Relaxed structures from a DFT study of atomic C adsorbed on Rh(111) precovered with 6.0 O per nm²

They can include metastable forms and reference structures, such as a clean host or a free molecule. Learned potentials proposed many of the starting structures, and made any amorphous part.

A slab (CO6Rh64), relaxed in rev-vdW-DF2 with the first 32 atoms held:
71
Lattice="10.7803 0 0 -5.3901 9.336 0 0 0 20" pbc="T T F"
Rh 0 1.556 6
Rh 2.695 1.556 6
Rh 5.39 1.556 6
Rh 8.085 1.556 6
Rh -1.347 3.89 6
Rh 1.347 3.89 6
Rh 4.043 3.89 6
Rh 6.738 3.89 6
Rh -2.695 6.224 6
Rh 0 6.224 6
Rh 2.695 6.224 6
Rh 5.39 6.224 6
Rh -4.043 8.558 6
Rh -1.348 8.558 6
Rh 1.348 8.558 6
Rh 4.043 8.558 6
Rh 1.347 0.778 8.2
Rh 4.043 0.778 8.2
Rh 6.738 0.778 8.2
Rh 9.433 0.778 8.2
Rh 0 3.112 8.2
Rh 2.695 3.112 8.2
Rh 5.39 3.112 8.2
Rh 8.085 3.112 8.2
Rh -1.347 5.446 8.2
Rh 1.347 5.446 8.2
Rh 4.043 5.446 8.2
Rh 6.738 5.446 8.2
Rh -2.695 7.78 8.2
Rh 0 7.78 8.2
Rh 2.695 7.78 8.2
Rh 5.39 7.78 8.2
Rh 9.431 2.335 10.334
Rh 2.692 4.674 10.33
Rh 1.342 7.011 10.335
Rh 4.038 7.01 10.34
Rh 6.737 6.998 10.345
Rh 0.011 0.003 10.38
Rh 2.688 0.003 10.392
Rh 8.098 0.01 10.42
Rh 1.353 2.325 10.383
Rh 4.047 2.335 10.357
Rh 6.739 2.326 10.365
Rh -2.688 4.661 10.397
Rh 0.012 4.665 10.391
Rh 5.392 4.662 10.398
Rh -1.343 7.013 10.374
Rh 0 9.333 10.388
Rh 1.366 3.884 12.547
Rh -0.015 1.566 12.577
Rh -1.331 3.924 12.601
Rh 4.024 3.958 12.606
Rh 6.71 3.963 12.59
Rh -2.689 6.186 12.592
Rh -0.048 6.186 12.594
Rh 2.717 6.217 12.569
Rh 5.348 6.193 12.622
Rh -1.377 8.566 12.636
Rh 1.365 8.588 12.59
Rh 4.065 8.557 12.556
Rh 5.425 1.537 12.66
Rh 2.669 1.59 12.716
Rh 8.091 1.554 12.723
Rh -4.081 8.557 12.71
C 1.346 6.986 13.594
O 4.065 0.781 13.886
O -1.228 2.405 13.866
O 6.702 2.496 13.867
O 2.672 3.247 13.876
O -2.689 7.662 13.868
O 5.271 7.727 13.881

A slab (CO6Rh64), relaxed in rev-vdW-DF2 with the first 32 atoms held:
71
Lattice="10.7803 0 0 -5.3901 9.336 0 0 0 20" pbc="T T F"
Rh 0 1.556 6
Rh 2.695 1.556 6
Rh 5.39 1.556 6
Rh 8.085 1.556 6
Rh -1.347 3.89 6
Rh 1.347 3.89 6
Rh 4.043 3.89 6
Rh 6.738 3.89 6
Rh -2.695 6.224 6
Rh 0 6.224 6
Rh 2.695 6.224 6
Rh 5.39 6.224 6
Rh -4.043 8.558 6
Rh -1.348 8.558 6
Rh 1.348 8.558 6
Rh 4.043 8.558 6
Rh 1.347 0.778 8.2
Rh 4.043 0.778 8.2
Rh 6.738 0.778 8.2
Rh 9.433 0.778 8.2
Rh 0 3.112 8.2
Rh 2.695 3.112 8.2
Rh 5.39 3.112 8.2
Rh 8.085 3.112 8.2
Rh -1.347 5.446 8.2
Rh 1.347 5.446 8.2
Rh 4.043 5.446 8.2
Rh 6.738 5.446 8.2
Rh -2.695 7.78 8.2
Rh 0 7.78 8.2
Rh 2.695 7.78 8.2
Rh 5.39 7.78 8.2
Rh 5.391 0.001 10.344
Rh 10.775 0.002 10.347
Rh 4.044 2.334 10.339
Rh 9.429 2.331 10.341
Rh 2.695 4.673 10.335
Rh 8.084 4.657 10.346
Rh 1.344 7.006 10.341
Rh 1.348 2.338 10.397
Rh 6.736 2.335 10.394
Rh 0.006 4.661 10.396
Rh 5.382 4.668 10.389
Rh -4.041 7.003 10.351
Rh -1.352 7 10.414
Rh 4.038 6.992 10.391
Rh -2.697 9.331 10.411
Rh 2.702 9.329 10.39
Rh 0.007 1.528 12.58
Rh 7.984 1.496 12.587
Rh 5.396 1.582 12.605
Rh -1.368 3.917 12.582
Rh 4.034 3.885 12.591
Rh 6.676 3.868 12.568
Rh -2.717 6.184 12.616
Rh 2.679 6.224 12.595
Rh 3.992 8.513 12.568
Rh -4.092 8.563 12.614
Rh 1.362 8.557 12.606
Rh 2.647 1.525 12.686
Rh 1.34 3.885 12.65
Rh -0.054 6.198 12.687
Rh 5.33 6.187 12.707
Rh -1.418 8.517 12.671
C 9.39 2.317 13.57
O 4.091 0.793 13.845
O 0.035 7.815 13.85
O 2.74 3.137 13.854
O 6.766 5.362 13.867
O 1.385 5.472 13.857
O 5.335 7.849 13.866

A slab (CO6Rh64), relaxed in rev-vdW-DF2 with the first 32 atoms held:
71
Lattice="10.7803 0 0 -5.3901 9.336 0 0 0 20" pbc="T T F"
Rh 0 1.556 6
Rh 2.695 1.556 6
Rh 5.39 1.556 6
Rh 8.085 1.556 6
Rh -1.347 3.89 6
Rh 1.347 3.89 6
Rh 4.043 3.89 6
Rh 6.738 3.89 6
Rh -2.695 6.224 6
Rh 0 6.224 6
Rh 2.695 6.224 6
Rh 5.39 6.224 6
Rh -4.043 8.558 6
Rh -1.348 8.558 6
Rh 1.348 8.558 6
Rh 4.043 8.558 6
Rh 1.347 0.778 8.2
Rh 4.043 0.778 8.2
Rh 6.738 0.778 8.2
Rh 9.433 0.778 8.2
Rh 0 3.112 8.2
Rh 2.695 3.112 8.2
Rh 5.39 3.112 8.2
Rh 8.085 3.112 8.2
Rh -1.347 5.446 8.2
Rh 1.347 5.446 8.2
Rh 4.043 5.446 8.2
Rh 6.738 5.446 8.2
Rh -2.695 7.78 8.2
Rh 0 7.78 8.2
Rh 2.695 7.78 8.2
Rh 5.39 7.78 8.2
Rh 1.344 2.325 10.342
Rh 6.74 2.338 10.342
Rh -1.334 7.006 10.344
Rh 4.033 7 10.342
Rh 6.737 6.998 10.349
Rh 0.009 0.007 10.384
Rh 2.689 0.005 10.388
Rh 5.386 0.003 10.41
Rh 4.053 2.326 10.373
Rh 9.416 2.33 10.362
Rh -2.691 4.67 10.387
Rh 0.019 4.662 10.369
Rh 2.691 4.653 10.394
Rh 5.384 4.677 10.392
Rh 1.345 7.017 10.366
Rh 2.703 9.324 10.374
Rh 4.096 8.572 12.549
Rh 2.703 1.548 12.606
Rh 8.091 1.538 12.582
Rh -0.068 1.575 12.588
Rh -1.415 3.9 12.599
Rh 6.773 3.977 12.587
Rh -2.68 6.189 12.624
Rh -0.048 6.183 12.569
Rh 2.72 6.198 12.575
Rh 5.362 6.253 12.602
Rh -1.406 8.572 12.555
Rh 5.399 1.542 12.699
Rh 1.329 3.859 12.664
Rh 4.036 3.938 12.683
Rh -4.05 8.61 12.716
Rh 1.346 8.581 12.676
C 1.325 6.9 13.609
O 5.487 3.219 13.845
O 6.834 0.811 13.899
O 2.687 3.034 13.873
O -0.13 3.084 13.861
O -2.629 7.735 13.865
O 5.302 7.77 13.882

A slab (CO6Rh64), relaxed in rev-vdW-DF2 with the first 32 atoms held:
71
Lattice="10.7803 0 0 -5.3901 9.336 0 0 0 20" pbc="T T F"
Rh 0 1.556 6
Rh 2.695 1.556 6
Rh 5.39 1.556 6
Rh 8.085 1.556 6
Rh -1.347 3.89 6
Rh 1.347 3.89 6
Rh 4.043 3.89 6
Rh 6.738 3.89 6
Rh -2.695 6.224 6
Rh 0 6.224 6
Rh 2.695 6.224 6
Rh 5.39 6.224 6
Rh -4.043 8.558 6
Rh -1.348 8.558 6
Rh 1.348 8.558 6
Rh 4.043 8.558 6
Rh 1.347 0.778 8.2
Rh 4.043 0.778 8.2
Rh 6.738 0.778 8.2
Rh 9.433 0.778 8.2
Rh 0 3.112 8.2
Rh 2.695 3.112 8.2
Rh 5.39 3.112 8.2
Rh 8.085 3.112 8.2
Rh -1.347 5.446 8.2
Rh 1.347 5.446 8.2
Rh 4.043 5.446 8.2
Rh 6.738 5.446 8.2
Rh -2.695 7.78 8.2
Rh 0 7.78 8.2
Rh 2.695 7.78 8.2
Rh 5.39 7.78 8.2
Rh 9.424 2.342 10.342
Rh 2.693 4.669 10.336
Rh 1.343 7.008 10.331
Rh 4.043 7.006 10.342
Rh 0.001 0.008 10.353
Rh 2.689 0 10.383
Rh 8.099 0.005 10.417
Rh 1.353 2.325 10.376
Rh 4.05 2.335 10.36
Rh 6.743 2.33 10.388
Rh -2.688 4.657 10.351
Rh 0.007 4.658 10.418
Rh 5.405 4.656 10.433
Rh -1.337 7.003 10.384
Rh 6.741 6.992 10.354
Rh 0.002 9.331 10.364
Rh -0.023 1.566 12.546
Rh 1.377 3.862 12.551
Rh 4.018 3.952 12.616
Rh -2.679 6.248 12.568
Rh -0.048 6.214 12.583
Rh 2.717 6.211 12.577
Rh 5.347 6.23 12.611
Rh -4.079 8.535 12.593
Rh 4.078 8.549 12.575
Rh -1.421 8.551 12.56
Rh 1.361 8.593 12.584
Rh 2.646 1.528 12.72
Rh 5.364 1.52 12.663
Rh 8.089 1.519 12.714
Rh -1.298 3.906 12.73
Rh 6.672 3.923 12.707
C 1.353 7.002 13.592
O 4.021 0.658 13.9
O -1.23 2.252 13.9
O 6.676 2.322 13.889
O 2.679 3.2 13.877
O -2.726 4.811 13.863
O 5.378 7.783 13.88

A slab (CO6Rh64), relaxed in rev-vdW-DF2 with the first 32 atoms held:
71
Lattice="10.7803 0 0 -5.3901 9.336 0 0 0 20" pbc="T T F"
Rh 0 1.556 6
Rh 2.695 1.556 6
Rh 5.39 1.556 6
Rh 8.085 1.556 6
Rh -1.347 3.89 6
Rh 1.347 3.89 6
Rh 4.043 3.89 6
Rh 6.738 3.89 6
Rh -2.695 6.224 6
Rh 0 6.224 6
Rh 2.695 6.224 6
Rh 5.39 6.224 6
Rh -4.043 8.558 6
Rh -1.348 8.558 6
Rh 1.348 8.558 6
Rh 4.043 8.558 6
Rh 1.347 0.778 8.2
Rh 4.043 0.778 8.2
Rh 6.738 0.778 8.2
Rh 9.433 0.778 8.2
Rh 0 3.112 8.2
Rh 2.695 3.112 8.2
Rh 5.39 3.112 8.2
Rh 8.085 3.112 8.2
Rh -1.347 5.446 8.2
Rh 1.347 5.446 8.2
Rh 4.043 5.446 8.2
Rh 6.738 5.446 8.2
Rh -2.695 7.78 8.2
Rh 0 7.78 8.2
Rh 2.695 7.78 8.2
Rh 5.39 7.78 8.2
Rh 8.083 0.003 10.336
Rh 1.35 2.334 10.347
Rh 6.728 2.332 10.348
Rh 4.044 7.013 10.342
Rh -2.697 9.329 10.33
Rh 0.007 0.009 10.394
Rh 5.384 0.003 10.413
Rh -1.341 2.329 10.356
Rh 4.033 2.339 10.372
Rh -0.009 4.679 10.371
Rh 2.691 4.662 10.394
Rh 5.39 4.675 10.363
Rh 8.088 4.658 10.391
Rh -4.028 6.992 10.431
Rh -1.35 7.003 10.352
Rh 1.363 7.008 10.378
Rh 5.359 1.587 12.54
Rh 2.68 1.541 12.561
Rh 0.011 1.593 12.564
Rh 8.072 1.589 12.564
Rh 1.311 3.875 12.597
Rh 2.658 6.177 12.567
Rh 0.042 6.252 12.581
Rh 5.34 6.274 12.605
Rh -4.087 8.534 12.62
Rh 1.312 8.533 12.583
Rh 4.095 8.564 12.598
Rh -1.351 3.857 12.705
Rh 3.985 3.868 12.724
Rh 6.71 3.872 12.684
Rh -2.727 6.198 12.691
Rh -1.343 8.614 12.693
C 8.085 0.025 13.585
O -1.261 6.991 13.835
O 2.552 0.078 13.863
O 5.362 3.001 13.906
O 0.071 3.059 13.907
O 8.046 4.636 13.914
O 4.004 5.548 13.875
